Relaxed point defects in HgTiK2Te4 (I-42m)

Each is one defect in a periodic cell, named by the atoms that it adds and removes. Nearby atoms may have rearranged, and its site needn't be the most stable one. Unless it was free, the lattice is the bulk crystal's, which may come from another functional.

One interstitial Cu atom (CuHg6K12Te24Ti6, net moment 1 μB), relaxed in r2SCAN+rVV10 with the lattice free:
49
Lattice="-0.0051 -8.6397 -0.0443 8.6378 0.0056 -0.0427 -0.1068 0.101 21.2549" pbc="T T T"
Te 5.835 -5.848 1.486
Te 2.839 -2.852 1.518
Te 1.514 -7.177 1.852
Te 7.163 -1.526 1.853
Hg 4.349 -4.362 3.435
K 0.015 -4.369 3.46
Ti 0.036 -0.049 3.482
K 4.355 -0.027 3.461
Te 7.18 -7.194 4.993
Te 1.548 -1.561 5.055
Te 2.82 -5.884 5.304
Te 5.87 -2.833 5.305
Ti 4.363 -4.377 6.85
K 0.115 -4.288 6.973
Hg 0.065 -0.078 6.985
K 4.272 -0.128 6.973
Te 5.962 -5.979 8.318
Te 2.984 -3.001 8.716
Te 1.539 -7.179 8.873
Te 7.162 -1.555 8.872
Ti 0.019 -0.036 10.445
Hg 4.786 -4.849 10.455
K -0.01 -4.338 10.505
K 4.32 -0.02 10.504
Cu 3.162 -3.18 11.474
Te 7.149 -7.17 12.044
Te 1.407 -1.427 12.173
Te 2.719 -5.616 12.536
Te 5.594 -2.743 12.529
K 4.134 -8.507 14.072
K 8.482 -4.147 14.074
Ti 4.15 -4.167 14.247
Hg 8.172 -8.19 14.372
Te 5.692 -5.71 15.743
Te 2.643 -2.661 15.81
Te 1.386 -6.999 16.137
Te 6.98 -1.403 16.139
K 4.201 -8.533 17.661
Ti 8.525 -8.544 17.659
Hg 4.173 -4.192 17.681
K 8.514 -4.219 17.663
Te 7.033 -7.051 19.237
Te 1.392 -1.409 19.303
Te 2.714 -5.733 19.601
Te 5.714 -2.732 19.601
K -0.096 -4.245 21.213
Ti 4.222 -4.241 21.185
Hg -0.097 0.079 21.242
K 4.227 0.078 21.214
